Relaxed structures from a DFT study of an ordered monolayer of the carboxylic acid C19H38O2 (R-COOH → RCOO* + ½ H2, R = octadecyl) on bare Ag(111)

They can include metastable forms, forms that only their symmetry keeps from distorting, and reference structures, such as a clean host or a free molecule. Many lattices were held, and may come from another functional. Learned potentials proposed many of the starting structures, and made any amorphous part.

A free molecule (19 C, 38 H and 2 O atoms), relaxed in rev-vdW-DF2:
59
pbc="F F F"
O -0.364 0.001 -12.556
C 0.427 -0.001 -11.438
O 1.643 0.002 -11.503
C -0.401 -0.004 -10.178
C 0.435 0.003 -8.903
C -0.426 0.003 -7.64
C 0.401 0.007 -6.355
C -0.446 0.005 -5.082
C 0.386 0.005 -3.8
C -0.456 0.002 -2.525
C 0.38 0.002 -1.244
C -0.459 0.002 0.033
C 0.378 0.005 1.312
C -0.461 0.004 2.59
C 0.376 0.003 3.87
C -0.463 0.005 5.147
C 0.374 0 6.426
C -0.465 -0.004 7.704
C 0.372 -0.004 8.983
C -0.466 -0.013 10.262
C 0.383 -0.015 11.533
H 0.245 0.003 -13.327
H -1.066 -0.887 -10.218
H -1.077 0.868 -10.22
H 1.104 -0.874 -8.901
H 1.097 0.885 -8.907
H -1.09 -0.882 -7.644
H -1.094 0.886 -7.647
H 1.064 0.893 -6.351
H 1.07 -0.874 -6.35
H -1.111 -0.88 -5.087
H -1.113 0.888 -5.085
H 1.054 -0.878 -3.799
H 1.051 0.89 -3.796
H -1.12 -0.884 -2.527
H -1.123 0.884 -2.525
H 1.047 -0.882 -1.243
H 1.046 0.886 -1.244
H -1.124 -0.883 0.034
H -1.127 0.884 0.031
H 1.046 -0.877 1.313
H 1.042 0.89 1.312
H -1.127 -0.88 2.589
H -1.128 0.887 2.59
H 1.041 -0.882 3.871
H 1.043 0.886 3.87
H -1.132 -0.876 5.145
H -1.126 0.891 5.147
H 1.038 -0.885 6.424
H 1.041 0.883 6.43
H -1.129 -0.89 7.701
H -1.134 0.878 7.705
H 1.042 -0.885 8.981
H 1.034 0.882 8.987
H -1.134 0.868 10.264
H -1.128 -0.898 10.256
H -0.24 -0.019 12.44
H 1.032 0.874 11.576
H 1.036 -0.903 11.57

A free molecule (19 C, 38 H and 2 O atoms), relaxed in rev-vdW-DF2:
59
pbc="F F F"
O 0.85 1.058 -11.788
C 0.278 -0.136 -11.436
O 0.49 -1.164 -12.054
C -0.565 -0.007 -10.196
C 0.305 -0.091 -8.927
C -0.527 -0.007 -7.649
C 0.32 -0.08 -6.378
C -0.506 0.002 -5.094
C 0.338 -0.068 -3.822
C -0.487 0.018 -2.539
C 0.357 -0.054 -1.266
C -0.469 0.032 0.018
C 0.374 -0.043 1.291
C -0.453 0.04 2.574
C 0.388 -0.034 3.849
C -0.441 0.045 5.131
C 0.4 -0.029 6.405
C -0.428 0.049 7.687
C 0.412 -0.028 8.962
C -0.414 0.052 10.246
C 0.44 -0.026 11.511
H 1.413 0.877 -12.571
H -1.101 0.955 -10.212
H -1.299 -0.826 -10.205
H 1.049 0.724 -8.942
H 0.871 -1.04 -8.941
H -1.105 0.937 -7.65
H -1.272 -0.824 -7.641
H 1.064 0.739 -6.387
H 0.9 -1.022 -6.38
H -1.25 -0.817 -5.085
H -1.089 0.943 -5.095
H 1.084 0.75 -3.833
H 0.919 -1.01 -3.821
H -1.233 -0.799 -2.528
H -1.066 0.961 -2.54
H 0.937 -0.997 -1.265
H 1.103 0.763 -1.276
H -1.047 0.975 0.018
H -1.216 -0.785 0.026
H 1.12 0.775 1.284
H 0.954 -0.985 1.291
H -1.199 -0.778 2.581
H -1.034 0.982 2.574
H 0.97 -0.976 3.848
H 1.132 0.785 3.844
H -1.023 0.986 5.131
H -1.185 -0.774 5.135
H 0.982 -0.971 6.404
H 1.144 0.79 6.401
H -1.01 0.99 7.69
H -1.173 -0.77 7.691
H 1.158 0.79 8.957
H 0.993 -0.97 8.96
H -0.993 0.994 10.246
H -1.159 -0.764 10.249
H -0.175 0.034 12.422
H 1.17 0.798 11.546
H 1.005 -0.971 11.548

A slab (20 Ag, 38 C, 74 H and 4 O atoms), relaxed in rev-vdW-DF2 with the first 10 atoms held:
136
Lattice="-7.2064 2.4964 0 0 -4.9927 0 0 0 54" pbc="T T F"
Ag -2.882 -3.328 1
Ag 0 -3.328 1
Ag -4.324 -0.832 1
Ag -1.441 -0.832 1
Ag -5.765 1.664 1
Ag -1.441 -4.161 3.354
Ag -5.765 -1.664 3.354
Ag -2.883 -1.664 3.354
Ag 0 -1.664 3.354
Ag -4.324 0.832 3.354
Ag -4.355 -2.531 5.705
Ag -1.465 -2.52 5.721
Ag -5.808 -0.001 5.744
Ag -2.902 -0.038 5.708
Ag -0.028 -0.004 5.752
Ag -2.939 -3.396 8.002
Ag -4.368 -0.866 7.988
Ag -0.072 -3.351 8.125
Ag -1.495 -0.869 8.075
Ag -5.803 1.653 8.125
O -0.967 -2.058 10.049
O -6.257 -2.26 10.139
O -2.754 -3.448 10.218
O -4.47 -0.853 10.181
C -1.922 -2.628 10.702
C -5.46 -1.443 10.718
H -2.561 -1.235 12.12
H -6.253 -0.079 12.082
C -2.084 -2.234 12.161
C -5.737 -1.056 12.161
H -0.333 -4.697 12.474
H -3.897 -3.356 12.494
H -1.086 -2.075 12.601
H -4.771 -0.843 12.648
C -2.926 -3.199 12.994
C -6.57 -2.036 12.977
H -2.437 0.802 13.008
H -6.069 1.971 12.993
H -0.086 -3.06 14.389
C -3.134 -2.715 14.43
H -3.651 -1.736 14.416
C -6.776 -1.543 14.41
H -1.34 -0.218 14.827
H -4.908 1.096 14.816
H -2.154 -2.527 14.907
H -5.791 -1.347 14.876
C -0.358 -0.013 15.292
H -3.404 0.327 15.326
C -3.931 1.299 15.294
H -7.039 1.51 15.33
C -0.566 -4.488 16.716
H -1.102 -3.52 16.675
C -4.155 -3.197 16.723
H -4.694 -2.23 16.692
H -5.903 0.585 17.134
H -3.178 -2.978 17.193
H -6.79 -1.769 17.174
H -2.314 -0.692 17.151
C -1.337 -0.461 17.615
C -4.929 0.816 17.606
H -0.795 -1.424 17.67
H -4.383 -0.145 17.654
H -2.103 -3.954 18.971
H -5.707 -2.694 18.973
C -1.558 0.077 19.029
C -5.158 1.338 19.024
H -0.58 -4.677 19.488
H -4.182 -3.415 19.489
H -3.3 -1.123 19.482
H -6.898 0.128 19.467
C -2.322 -0.882 19.94
C -5.922 0.37 19.928
H -1.776 -1.842 20.006
H -5.372 -0.589 19.989
C -2.541 -0.328 21.348
H -3.087 0.632 21.28
C -6.144 0.917 21.338
H -6.692 1.876 21.274
H -0.677 -2.777 21.813
H -4.283 -1.522 21.825
H -1.562 -0.083 21.802
H -5.165 1.163 21.794
H -2.757 -2.238 22.344
C -3.302 -1.277 22.273
H -6.357 -0.996 22.333
C -6.903 -0.035 22.262
H -0.449 -1.003 23.593
H -4.053 0.253 23.603
C -3.509 -0.709 23.677
C -7.112 0.532 23.666
H -2.526 -0.461 24.12
H -6.129 0.779 24.111
H -1.648 -3.146 24.171
H -5.25 -1.891 24.182
C -0.661 -2.901 24.609
C -4.264 -1.645 24.62
H -0.12 -3.863 24.687
H -3.722 -2.607 24.697
H -1.392 -1.349 25.926
H -4.995 -0.094 25.936
C -0.854 -2.314 26.007
C -4.457 -1.058 26.018
H -7.073 0.429 26.44
H -2.601 -3.476 26.542
H -3.469 -0.812 26.451
H -6.204 -2.222 26.551
C -1.61 -3.232 26.968
C -5.213 -1.977 26.978
H -1.075 -4.197 27.054
H -4.677 -2.942 27.063
H -2.32 -1.658 28.27
H -5.924 -0.405 28.28
C -1.788 -2.625 28.36
C -5.391 -1.372 28.37
H -0.795 -2.38 28.782
H -4.399 -1.126 28.792
H -7.14 -2.518 28.925
H -3.538 1.222 28.917
C -2.543 -3.527 29.337
C -6.146 -2.274 29.345
H -2.014 0.498 29.431
H -5.616 1.751 29.438
H -3.234 -1.934 30.617
H -6.838 -0.683 30.626
C -2.717 -2.905 30.723
C -6.32 -1.653 30.732
H -1.724 -2.672 31.147
H -5.327 -1.418 31.156
H -0.872 -0.32 31.289
H -4.478 0.929 31.281
C -3.493 1.197 31.693
C -7.094 2.447 31.702
H -2.953 0.257 31.891
H -6.552 1.509 31.9
H -0.055 -4.542 32.67
H -3.659 -3.297 32.661

A slab (20 Ag, 38 C, 74 H and 4 O atoms), relaxed in rev-vdW-DF2 with the first 10 atoms held:
136
Lattice="-7.2064 2.4964 0 0 -4.9927 0 0 0 54" pbc="T T F"
Ag -2.882 -3.328 1
Ag 0 -3.328 1
Ag -4.324 -0.832 1
Ag -1.441 -0.832 1
Ag -5.765 1.664 1
Ag -1.441 -4.161 3.354
Ag -5.765 -1.664 3.354
Ag -2.883 -1.664 3.354
Ag 0 -1.664 3.354
Ag -4.324 0.832 3.354
Ag -4.344 -2.539 5.701
Ag -1.452 -2.53 5.714
Ag -5.797 -0.011 5.741
Ag -2.891 -0.049 5.702
Ag -0.017 -0.014 5.746
Ag -2.918 -3.407 7.991
Ag -4.346 -0.877 7.989
Ag -0.052 -3.362 8.124
Ag -1.474 -0.882 8.072
Ag -5.783 1.641 8.116
O -6.25 -2.264 10.123
O -0.956 -2.065 10.054
O -2.741 -3.462 10.205
O -4.455 -0.867 10.182
C -1.91 -2.647 10.699
C -5.447 -1.459 10.712
H -2.561 -1.28 12.137
H -6.246 -0.119 12.098
C -2.074 -2.275 12.163
C -5.724 -1.094 12.161
H -0.309 -4.756 12.452
H -3.874 -3.421 12.472
H -1.078 -2.113 12.605
H -4.758 -0.884 12.649
C -2.909 -3.258 12.981
C -6.551 -2.091 12.962
H -2.407 0.75 12.987
H -6.039 1.922 12.972
H -0.095 -3.139 14.384
C -3.133 -2.793 14.421
H -3.663 -1.821 14.414
C -6.771 -1.614 14.399
H -1.322 -0.316 14.791
H -4.893 0.99 14.781
H -2.159 -2.597 14.907
H -5.792 -1.41 14.873
C -0.345 -0.104 15.265
H -3.381 0.235 15.29
C -3.922 1.2 15.268
H -7.014 1.425 15.293
C -0.57 -4.603 16.694
H -1.12 -3.643 16.666
C -4.162 -3.32 16.702
H -4.715 -2.361 16.682
H -2.302 -0.841 17.092
H -5.893 0.429 17.079
H -3.191 -3.095 17.182
H -6.8 -1.878 17.163
H -0.776 -1.56 17.608
C -1.333 -0.604 17.569
H -4.365 -0.287 17.596
C -4.926 0.666 17.562
H -2.142 -4.147 18.955
H -5.744 -2.891 18.958
C -1.577 -0.105 18.993
C -5.178 1.152 18.991
H -3.297 -1.356 19.385
H -6.895 -0.106 19.375
H -0.609 0.139 19.47
H -4.211 1.396 19.471
H -1.765 -2.057 19.908
C -2.332 -1.108 19.866
H -5.361 -0.804 19.898
C -5.931 0.144 19.858
H -3.157 0.337 21.248
H -6.758 1.585 21.243
C -2.587 -0.611 21.289
C -6.188 0.637 21.283
H -0.7 -3.116 21.672
H -4.305 -1.866 21.679
H -1.623 -0.36 21.77
H -5.224 0.887 21.764
H -2.771 -2.564 22.201
C -3.34 -1.616 22.16
H -6.372 -1.316 22.195
C -6.942 -0.369 22.153
H -0.559 -1.419 23.534
H -4.163 -0.17 23.541
C -3.595 -1.119 23.582
C -7.197 0.129 23.576
H -1.713 -3.615 23.977
H -5.317 -2.366 23.983
H -2.63 -0.869 24.063
H -6.232 0.379 24.056
H -0.18 -4.318 24.494
C -0.745 -3.368 24.452
H -3.783 -3.07 24.499
C -4.348 -2.12 24.458
H -1.551 -1.911 25.831
H -5.153 -0.663 25.837
C -0.989 -2.863 25.875
C -4.592 -1.616 25.88
H -0.019 -2.616 26.347
H -2.716 0.895 26.297
H -6.319 2.144 26.3
H -3.621 -1.37 26.352
C -1.742 -3.854 26.763
C -5.346 -2.606 26.766
H -1.183 0.186 26.807
H -4.787 1.433 26.811
H -2.524 -2.377 28.134
H -6.127 -1.128 28.137
C -1.972 -3.334 28.183
C -5.575 -2.087 28.186
H -0.996 -3.092 28.645
H -4.6 -1.846 28.648
H -0.106 -0.803 28.626
H -3.707 0.444 28.624
H -2.18 -0.272 29.14
C -2.731 0.686 29.085
H -5.786 0.975 29.142
C -6.335 1.933 29.087
H -3.493 -2.803 30.43
H -7.095 -1.555 30.433
C -2.959 -3.768 30.499
C -6.562 -2.521 30.501
H -1.107 -1.247 30.938
H -4.707 -0.003 30.935
H -1.984 -3.54 30.965
H -5.587 -2.294 30.968
C -0.142 -0.981 31.396
C -3.743 0.267 31.394
H -3.186 -0.668 31.564
H -6.794 0.578 31.563
H -0.351 -0.537 32.383
H -3.955 0.712 32.38

A slab (20 Ag, 38 C, 74 H and 4 O atoms), relaxed in rev-vdW-DF2 with the first 10 atoms held:
136
Lattice="-7.2064 2.4964 0 0 -4.9927 0 0 0 54" pbc="T T F"
Ag -2.882 -3.328 1
Ag 0 -3.328 1
Ag -4.324 -0.832 1
Ag -1.441 -0.832 1
Ag -5.765 1.664 1
Ag -1.441 -4.161 3.354
Ag -5.765 -1.664 3.354
Ag -2.883 -1.664 3.354
Ag 0 -1.664 3.354
Ag -4.324 0.832 3.354
Ag -4.329 -2.528 5.742
Ag -1.466 -2.535 5.722
Ag -5.784 -0.026 5.711
Ag -2.906 -0.008 5.704
Ag -0.015 -0.016 5.715
Ag -1.447 -0.859 7.994
Ag -4.383 -0.823 8.024
Ag -5.808 1.678 8.032
Ag -2.907 -3.367 8.146
Ag -0.033 -3.326 8.07
O -2.995 -1.059 9.82
O -6.832 -0.537 10.226
O -5.804 1.5 10.224
O -2.583 -3.896 10.376
C -2.656 -0.126 10.659
C -6.226 0.438 10.782
H -1.791 -1.583 11.925
C -2.33 -0.628 12.056
C -5.976 0.276 12.274
H -0.606 -4.399 12.416
H -4.288 -3.372 12.42
H -5.438 -0.684 12.379
H -3.293 -0.906 12.525
H -6.956 0.107 12.752
H -5.821 -2.672 12.942
C -1.557 0.358 12.924
H -2.114 -3.683 12.978
C -5.217 1.397 12.973
H -0.724 -1.112 14.285
C -1.298 -0.168 14.337
H -4.325 0.076 14.429
C -4.915 1.013 14.421
H -3.22 -2.665 14.723
H -6.791 -1.413 14.745
H -2.261 -0.429 14.818
H -5.861 0.769 14.941
C -0.549 -4.162 15.221
C -4.169 -2.921 15.231
H -1.121 -3.215 15.265
H -4.761 -1.988 15.26
C -0.292 -4.659 16.644
H -3.292 0.671 16.621
H -6.918 1.888 16.605
C -3.881 -3.386 16.658
H -2.186 -2.094 17.028
H -5.8 -0.88 17.03
H -1.254 0.074 17.125
H -4.834 1.34 17.153
C -3.142 -2.362 17.517
C -6.758 -1.147 17.516
H -0.137 -2.706 17.562
H -3.73 -1.425 17.563
H -2.279 -3.795 18.885
C -2.869 -2.86 18.935
H -5.896 -2.577 18.891
C -6.485 -1.641 18.936
H -1.179 -1.572 19.334
H -4.795 -0.347 19.324
H -0.235 -4.409 19.422
H -3.826 -3.136 19.417
C -2.136 -1.848 19.814
C -5.751 -0.623 19.809
H -2.726 -0.913 19.869
H -6.342 0.311 19.86
H -1.277 -3.295 21.172
C -1.868 -2.361 21.229
H -4.885 -2.059 21.174
C -5.476 -1.125 21.226
H -0.179 -1.074 21.64
H -3.788 0.166 21.631
H -2.826 -2.641 21.706
H -6.433 -1.404 21.708
C -1.138 -1.354 22.117
C -4.746 -0.113 22.109
H -1.728 -0.42 22.175
H -5.338 0.821 22.165
H -0.284 -2.81 23.467
C -0.873 -1.875 23.528
H -3.889 -1.564 23.464
C -4.478 -0.629 23.523
H -2.787 0.651 23.947
H -1.833 -2.156 24.002
H -5.437 -0.91 23.998
H -6.387 1.899 23.955
C -0.143 -0.876 24.425
C -3.749 0.372 24.417
H -0.729 0.06 24.487
H -4.336 1.308 24.479
H -2.91 -1.098 25.763
C -3.492 -0.158 25.828
H -6.513 0.148 25.769
C -7.094 1.087 25.834
H -1.789 -3.894 26.275
H -5.391 -2.649 26.282
H -0.852 -1.685 26.301
H -4.456 -0.435 26.296
C -2.758 0.828 26.736
C -6.36 2.073 26.743
H -3.335 -3.223 26.8
H -6.937 -1.978 26.806
H -1.95 -0.664 28.075
C -2.519 0.283 28.144
H -5.553 0.581 28.082
C -6.121 1.528 28.151
H -0.802 -3.479 28.608
H -4.404 -2.235 28.615
H -3.489 0.015 28.602
H -7.092 1.262 28.609
C -1.775 -3.742 29.064
H -2.339 -2.793 29.135
C -5.378 -2.497 29.07
H -5.941 -1.547 29.14
H -0.997 -0.268 30.383
H -4.602 0.978 30.39
C -1.541 -4.303 30.468
C -5.145 -3.056 30.475
H -3.405 -1.826 30.929
H -7.008 -0.577 30.926
H -2.514 0.444 30.931
H -6.117 1.692 30.938
C -0.766 -3.351 31.378
C -4.368 -2.106 31.384
H -1.328 -2.42 31.553
H -4.931 -1.176 31.562
H -0.559 -3.806 32.36
H -4.157 -2.561 32.364

A slab (12 Ag, 19 C, 37 H and 2 O atoms), relaxed in rev-vdW-DF2 with the first 6 atoms held:
70
Lattice="-4.3238 2.4964 0 0 -4.9927 0 0 0 54" pbc="T T F"
Ag 0 -3.328 1
Ag -1.441 -0.832 1
Ag -2.882 1.664 1
Ag -2.883 -1.664 3.354
Ag 0 -1.664 3.354
Ag -1.441 0.832 3.354
Ag -2.89 -0.004 5.718
Ag -4.319 2.489 5.723
Ag -1.438 -2.48 5.756
Ag -4.311 -0.845 8.049
Ag -1.446 -0.854 8.106
Ag -2.927 1.678 8.054
O -2.181 0.459 9.948
O -0.062 -3.827 10.307
C -1.27 -3.954 10.658
H -2.689 -2.855 11.781
H -0.511 -1.593 11.931
C -1.731 -3.369 11.982
C -0.728 -2.422 12.632
H -1.979 0.776 12.649
H -4.089 -0.45 12.775
H -2.198 -1.352 13.812
H -0.032 -0.065 13.937
C -1.229 -1.868 13.964
C -0.243 -0.906 14.625
H -1.443 -2.705 14.657
H -3.598 1.074 14.772
H -1.703 0.152 15.822
H -3.867 -1.045 15.929
C -0.73 -0.357 15.965
C -4.07 -1.887 16.619
H -0.932 -1.198 16.655
H -3.096 -2.397 16.761
H -1.207 -3.334 17.821
H -3.374 0.472 17.921
C -0.23 -3.837 17.96
C -3.572 -0.37 18.612
H -0.425 -4.68 18.651
H -2.597 -0.876 18.753
H -0.71 -1.816 19.812
H -2.882 -3.001 19.915
C -4.057 0.177 19.952
H -4.253 -0.665 20.644
C -3.077 1.149 20.605
H -2.101 0.646 20.745
H -0.216 -0.302 21.806
H -2.391 -1.484 21.922
C -3.564 1.691 21.947
C -2.586 -2.332 22.605
H -3.761 0.846 22.634
H -1.608 -2.835 22.743
H -4.053 -1.298 23.813
C -3.076 -1.801 23.951
H -1.907 0.022 23.951
H -3.274 -2.653 24.631
C -2.101 -0.837 24.623
H -1.122 -1.339 24.757
H -3.573 0.182 25.837
H -1.431 -3.497 26.018
C -2.599 -0.327 25.974
H -2.804 -1.19 26.636
C -1.628 0.623 26.671
H -0.65 0.119 26.799
H -3.097 1.625 27.899
C -2.128 1.109 28.032
H -0.929 -2.063 28.124
C -1.143 -2.954 28.736
H -2.337 0.234 28.675
H -0.183 -3.463 28.921
H -1.532 -2.609 29.707

A slab (12 Ag, 19 C, 37 H and 2 O atoms), relaxed in rev-vdW-DF2 with the first 6 atoms held:
70
Lattice="-4.3238 2.4964 0 0 -4.9927 0 0 0 54" pbc="T T F"
Ag 0 -3.328 1
Ag -1.441 -0.832 1
Ag -2.882 1.664 1
Ag -2.883 -1.664 3.354
Ag 0 -1.664 3.354
Ag -1.441 0.832 3.354
Ag -1.455 -2.491 5.746
Ag -2.869 -0.006 5.745
Ag -0.009 -0.016 5.716
Ag -0.007 -3.349 8.027
Ag -1.442 -0.865 8.135
Ag -2.895 1.621 8.058
O -3.15 -2.866 10.18
O -1.101 -0.388 10.301
C -4.26 2.284 10.788
C -4.172 -2.208 12.225
H -4.288 -1.108 12.159
H -2.027 -2.221 12.277
H -0.728 -0.078 12.78
C -2.859 -2.556 12.92
H -2.766 1.335 12.991
H -2.801 -0.832 14.225
H -0.567 -2.022 14.336
C -2.728 -1.935 14.309
H -3.577 -2.244 14.949
C -1.413 -2.303 14.994
H -1.354 -3.405 15.102
H -1.279 -0.547 16.251
C -1.226 -1.649 16.362
H -3.389 0.733 16.364
H -2.07 -1.925 17.023
C -4.231 0.473 17.035
H -4.184 -0.627 17.16
H -4.072 2.246 18.265
H -1.864 1.022 18.38
C -4.024 1.146 18.391
H -0.539 -1.611 19.064
C -2.703 0.771 19.058
H -2.659 -0.328 19.191
H -2.529 -2.441 20.276
H -0.325 -3.668 20.395
C -2.486 -3.54 20.408
C -1.164 -3.917 21.074
H -3.323 1.201 21.087
H -1.123 -0.023 21.208
H -0.987 -2.134 22.288
C -0.947 -3.233 22.423
H -3.11 -0.863 22.421
H -1.788 -3.481 23.099
C -3.953 -1.114 23.095
H -3.911 -2.213 23.228
H -3.785 0.668 24.311
C -3.745 -0.431 24.445
H -1.584 -0.555 24.458
H -0.266 -3.177 25.116
C -2.43 -0.807 25.126
H -2.388 -1.906 25.259
H -2.277 0.975 26.343
H -0.073 -0.24 26.519
C -2.235 -0.124 26.479
H -3.086 -0.376 27.14
C -0.928 -0.498 27.174
H -0.884 -1.598 27.303
H -0.792 -3.716 28.397
C -0.75 0.179 28.533
H -2.898 -2.446 28.609
C -3.772 -2.7 29.231
H -1.608 -0.077 29.181
H -3.732 1.209 29.427
H -3.66 -2.18 30.196

A slab (12 Ag, 19 C, 37 H and 2 O atoms), relaxed in rev-vdW-DF2 with the first 6 atoms held:
70
Lattice="-4.3238 2.4964 0 0 -4.9927 0 0 0 54" pbc="T T F"
Ag 0 -3.328 1
Ag -1.441 -0.832 1
Ag -2.882 1.664 1
Ag -2.883 -1.664 3.354
Ag 0 -1.664 3.354
Ag -1.441 0.832 3.354
Ag -2.872 -0.001 5.746
Ag -0.007 -0.011 5.712
Ag -1.437 -2.495 5.75
Ag -0.022 -3.332 8.051
Ag -1.454 -0.858 8.108
Ag -2.893 1.618 8.07
O -3.579 -2.146 9.934
O -1.279 -0.568 10.37
C -0.217 0.018 10.727
H -2.219 -2.137 12.107
C -0.045 -4.575 12.181
H -0.122 -3.471 12.201
C -3.02 -2.495 12.777
H -0.889 0.018 12.765
H -2.953 1.392 12.799
H -2.9 -0.823 14.136
H -0.668 -2.018 14.185
C -2.831 -1.929 14.185
H -3.669 -2.25 14.835
C -1.508 -2.316 14.843
H -1.446 -3.419 14.929
H -1.38 -0.583 16.13
C -1.317 -1.686 16.223
H -3.479 0.717 16.229
H -2.159 -1.978 16.881
C -4.32 0.437 16.894
H -4.262 -0.664 17.003
H -4.184 2.197 18.147
H -1.963 0.996 18.26
C -4.125 1.096 18.26
H -0.641 -1.677 18.926
C -2.803 0.729 18.932
H -2.747 -0.371 19.056
H -2.656 -2.491 20.164
H -0.439 -3.688 20.29
C -2.601 1.402 20.289
C -1.278 -3.955 20.961
H -3.44 1.136 20.961
H -1.222 -0.062 21.087
H -1.132 -2.18 22.19
C -1.079 -3.279 22.317
H -3.241 -0.889 22.326
H -1.921 -3.543 22.986
C -4.084 -1.149 22.995
H -4.033 -2.248 23.128
H -3.942 0.633 24.214
C -3.889 -0.465 24.348
H -1.726 -0.563 24.373
H -0.41 -3.222 25.016
C -2.573 -0.827 25.035
H -2.519 -1.925 25.168
H -2.436 0.955 26.256
H -0.23 -0.255 26.448
C -2.392 -0.144 26.391
H -3.249 -0.398 27.045
C -1.09 -0.514 27.097
H -1.044 -1.614 27.226
H -0.952 -3.734 28.324
C -0.92 0.161 28.458
H -3.069 -2.473 28.554
H -1.786 -0.09 29.098
C -3.95 2.263 29.165
H -3.916 1.176 29.35
H -3.844 -2.222 30.137

A slab (28 Ag, 38 C, 74 H and 4 O atoms), relaxed in rev-vdW-DF2 with the first 14 atoms held:
144
Lattice="-10.089 -2.4964 0 0 -4.9927 0 0 0 54" pbc="T T F"
Ag -7.206 -5.825 1
Ag -4.324 -5.825 1
Ag -8.648 -3.328 1
Ag -5.765 -3.328 1
Ag -2.882 -3.328 1
Ag 0 -3.328 1
Ag -1.441 -0.832 1
Ag -8.648 -6.657 3.354
Ag -7.206 -4.161 3.354
Ag -4.324 -4.161 3.354
Ag -1.441 -4.161 3.354
Ag -5.765 -1.664 3.354
Ag -2.883 -1.664 3.354
Ag 0 -1.664 3.354
Ag -5.814 -5.003 5.739
Ag -2.897 -5.01 5.703
Ag -7.225 -2.511 5.717
Ag -4.363 -2.516 5.707
Ag -1.455 -2.512 5.703
Ag -8.68 -5.005 5.763
Ag -0.024 -4.992 5.754
Ag -4.347 -5.845 8.033
Ag -2.922 -3.373 7.998
Ag -7.194 -5.839 8.089
Ag -8.662 -3.365 8.07
Ag -5.746 -3.361 8.116
Ag -1.434 -0.826 8.052
Ag -0.022 -3.328 8.16
O -2.338 -1.912 9.89
O -7.841 -2.126 9.956
O -5.954 -3.3 10.411
O -0.587 -3.255 10.412
C -1.658 -2.652 10.708
C -7.029 -2.73 10.761
H -3.123 -3.525 11.934
H -3.399 -1.001 11.904
H -8.61 -5.965 11.968
C -2.276 -2.827 12.084
H -8.313 -3.514 12.221
C -7.479 -2.786 12.21
C -7.988 -6.436 12.749
H -1.552 -3.325 12.749
C -2.813 -1.522 12.681
H -6.67 -3.206 12.83
H -7.129 -5.764 12.938
H -1.965 -0.856 12.938
H -4.541 -2.402 13.623
H -4.756 -4.873 13.68
H -9.691 -7.251 13.785
H -9.853 -4.712 13.77
C -3.695 -1.747 13.909
C -8.826 -6.597 14.018
C -4.241 -5.434 14.486
C -9.339 -5.271 14.577
H -3.136 -2.295 14.692
H -3.397 -4.792 14.81
H -8.249 -2.137 14.8
H -8.483 -4.639 14.884
H -6.058 -6.259 15.322
H -6.236 -3.745 15.436
H -1.063 -3.58 15.442
H -1.237 -1.059 15.506
C -5.205 -5.636 15.655
C -0.209 -2.946 15.756
C -5.736 -4.326 16.238
C -0.739 -1.627 16.317
H -4.702 -1.222 16.454
H -9.792 -6.008 16.565
H -4.884 -3.7 16.572
H -9.978 -3.495 16.645
H -7.56 -5.147 17.065
H -2.565 -2.444 17.149
H -2.749 -4.919 17.234
H -7.732 -2.632 17.178
C -6.708 -4.525 17.401
C -1.716 -1.812 17.479
C -2.253 -5.49 18.043
C -7.238 -3.215 17.981
H -6.21 -5.105 18.201
H -6.387 -2.591 18.32
H -1.219 -2.382 18.289
H -1.405 -4.861 18.378
H -9.066 -4.035 18.798
H -9.238 -6.513 18.909
H -4.08 -1.318 18.866
H -4.263 -3.794 18.969
C -8.216 -3.413 19.138
C -3.232 -5.682 19.202
C -8.748 -7.096 19.715
C -3.768 -4.371 19.774
H -7.722 -3.993 19.941
H -2.736 -1.265 20.009
H -7.899 -6.473 20.059
H -2.92 -3.745 20.112
H -0.492 -0.426 20.522
H -5.594 -5.197 20.591
H -0.668 -2.906 20.635
H -5.778 -2.681 20.709
C -9.732 -7.293 20.866
C -4.746 -4.569 20.93
C -0.178 -3.487 21.441
C -5.283 -3.263 21.51
H -4.251 -5.149 21.735
H -9.243 -2.88 21.671
H -9.419 -5.359 21.785
H -4.437 -2.638 21.853
H -2.012 -4.306 22.246
H -7.11 -4.096 22.318
H -2.181 -1.791 22.378
H -7.298 -6.574 22.456
C -1.161 -3.688 22.593
C -6.263 -3.471 22.664
C -1.692 -2.382 23.179
C -6.804 -2.169 23.254
H -0.672 -4.276 23.393
H -5.768 -4.057 23.463
H -0.841 -1.763 23.527
H -5.958 -1.546 23.605
H -3.527 -3.203 23.979
H -8.632 -3.012 24.048
H -3.703 -5.688 24.136
H -8.811 -5.487 24.218
C -2.675 -2.59 24.33
C -7.786 -2.391 24.404
C -3.202 -1.288 24.928
C -8.326 -6.089 25.01
H -2.186 -3.185 25.126
H -7.293 -2.986 25.198
H -2.351 -0.668 25.271
H -7.483 -5.477 25.381
H -5.015 -2.128 25.747
H -0.077 -4.431 25.771
H -5.223 -4.596 25.916
H -0.249 -1.905 26.004
C -9.32 -6.324 26.148
C -4.171 -1.504 26.09
C -4.701 -5.195 26.681
C -9.845 -5.03 26.764
H -8.838 -6.938 26.929
H -3.663 -2.09 26.877
H -3.881 -4.575 27.078
H -9.024 -4.438 27.197
H -5.411 -5.38 27.503
H -0.488 -2.729 27.563
